Relaxed structures from a DFT study of Sc in place of Hf at the 180° domain wall on (010) in polar orthorhombic (Pca21) HfO2

They can include metastable forms and reference structures, such as a clean host or a free molecule. Learned potentials proposed many of the starting structures, and made any amorphous part.

The defect with the wall at one place (Hf55O112Sc, charge -1), relaxed in r2SCAN+rVV10:
168
Lattice="5.0433 5.2312 0 -5.0433 5.2312 0 0.0001 0.0002 35.0619" pbc="T T T"
O -1.218 1.368 0.225
O -3.739 6.478 0.225
O 1.304 6.478 0.225
O -1.218 6.599 0.225
Hf 0.083 2.795 1.151
Hf -2.438 5.052 1.151
Hf 2.605 5.051 1.151
Hf 0.083 8.026 1.151
O -3.087 3.282 2.111
O 1.956 3.283 2.111
O -0.565 4.564 2.111
O -0.565 9.796 2.111
O -0.555 1.945 2.878
O -3.076 5.902 2.878
O 1.967 5.902 2.878
O -0.555 7.177 2.878
Hf 0.107 0.174 3.842
Hf 0.107 5.405 3.842
Hf -2.414 7.674 3.842
Hf 2.629 7.674 3.842
O -1.151 3.846 4.792
O -3.673 4.002 4.792
O 1.37 4.002 4.792
O -1.151 9.077 4.792
O -1.158 1.229 5.207
O -1.158 6.46 5.206
O -3.68 6.619 5.206
O 1.363 6.619 5.206
Hf 0.105 2.788 6.176
Hf -2.417 5.061 6.176
Hf 2.627 5.061 6.177
Hf 0.105 8.019 6.176
O -3.1 3.3 7.142
O 1.943 3.3 7.143
O -0.579 4.548 7.143
O -0.578 9.78 7.143
O -0.585 1.927 7.868
O -3.106 5.921 7.867
O 1.937 5.922 7.867
O -0.585 7.158 7.867
Hf 0.103 0.17 8.867
Hf 0.103 5.402 8.866
Hf -2.419 7.679 8.867
Hf 2.625 7.68 8.866
O -1.148 3.839 9.811
O -3.669 4.011 9.81
O 1.374 4.011 9.809
O -1.148 9.069 9.808
O -1.164 1.226 10.214
O -1.163 6.457 10.214
O -3.685 6.624 10.215
O 1.358 6.624 10.214
Hf 0.104 2.79 11.205
Hf -2.416 5.061 11.206
Hf 2.625 5.063 11.204
Hf 0.104 8.018 11.205
O -3.104 3.3 12.158
O 1.942 3.3 12.156
O -0.579 4.551 12.161
O -0.579 9.783 12.152
O -0.598 1.925 12.879
O -3.119 5.925 12.882
O 1.923 5.925 12.88
O -0.599 7.154 12.881
Hf 0.09 0.171 13.889
Hf 0.095 5.404 13.903
Hf -2.432 7.68 13.894
Hf 2.611 7.679 13.896
O -1.158 3.842 14.823
O -3.682 4.008 14.82
O 1.368 4.008 14.825
O -1.158 9.075 14.805
O -1.178 1.231 15.224
O -1.177 6.47 15.24
O -3.701 6.618 15.235
O 1.347 6.622 15.233
Hf 0.087 2.781 16.232
Hf -2.431 5.063 16.227
Hf 2.632 5.054 16.234
Hf 0.093 8.041 16.232
O -3.1 3.294 17.165
O 1.927 3.296 17.175
O -0.577 4.564 17.159
O -0.599 9.776 17.152
O -0.62 1.945 17.901
O -3.066 5.924 17.909
O 1.911 5.914 17.912
O -0.581 7.172 17.926
Sc 0.102 0.178 18.879
Hf 0.074 5.406 18.89
Hf -2.446 7.664 18.9
Hf 2.612 7.66 18.898
O -1.182 3.866 19.83
O -3.7 3.967 19.847
O 1.33 3.988 19.836
O -1.204 9.06 19.874
O -1.192 1.273 20.299
O -1.175 6.461 20.268
O -3.687 6.61 20.283
O 1.336 6.587 20.268
Hf 0.08 2.778 21.188
Hf -2.458 5.05 21.179
Hf 2.626 5.053 21.18
Hf 0.087 8.031 21.179
O -3.091 3.284 22.183
O 1.948 3.29 22.182
O -0.578 4.554 22.171
O -0.561 9.794 22.183
O -0.562 7.184 22.948
O -0.553 1.957 22.965
O -3.083 5.888 22.954
O 1.966 5.89 22.95
Hf 0.089 0.18 23.885
Hf 0.088 5.408 23.865
Hf -2.434 7.664 23.873
Hf 2.61 7.663 23.879
O 1.315 3.866 24.836
O -1.206 3.977 24.835
O 1.316 9.096 24.837
O -1.207 9.207 24.835
O -1.176 1.241 25.294
O -1.173 6.471 25.286
O -3.695 6.602 25.291
O 1.346 6.601 25.287
Hf 0.043 2.794 26.188
Hf 2.562 5.05 26.188
Hf -2.477 5.051 26.188
Hf 0.042 8.022 26.187
O -1.828 3.284 27.174
O -4.351 4.559 27.173
O 0.692 4.56 27.174
O -1.829 8.514 27.173
O 0.672 1.949 27.944
O -1.849 5.895 27.943
O 3.192 5.893 27.945
O 0.673 7.18 27.943
Hf 0.015 0.174 28.879
Hf 0.015 5.406 28.881
Hf -2.507 7.669 28.88
Hf 2.537 7.669 28.88
O 1.284 3.851 29.85
O -1.238 3.994 29.85
O 3.805 3.993 29.849
O 1.284 9.082 29.849
O -1.248 1.38 30.275
O -3.77 6.464 30.275
O 1.274 6.465 30.275
O -1.248 6.611 30.275
Hf 0.017 2.789 31.21
Hf -2.505 5.056 31.209
Hf 2.539 5.056 31.209
Hf 0.017 8.02 31.21
O -1.846 3.285 32.181
O -4.367 4.56 32.181
O 0.676 4.56 32.181
O -1.846 8.517 32.181
O 0.681 1.951 32.951
O -1.84 5.895 32.951
O 3.203 5.895 32.951
O 0.681 7.182 32.952
Hf 0.035 0.179 33.902
Hf 0.035 5.411 33.902
Hf -2.487 7.666 33.902
Hf 2.556 7.666 33.902
O -1.187 3.863 34.835
O -3.708 3.983 34.835
O 1.335 3.983 34.835
O -1.187 9.094 34.835
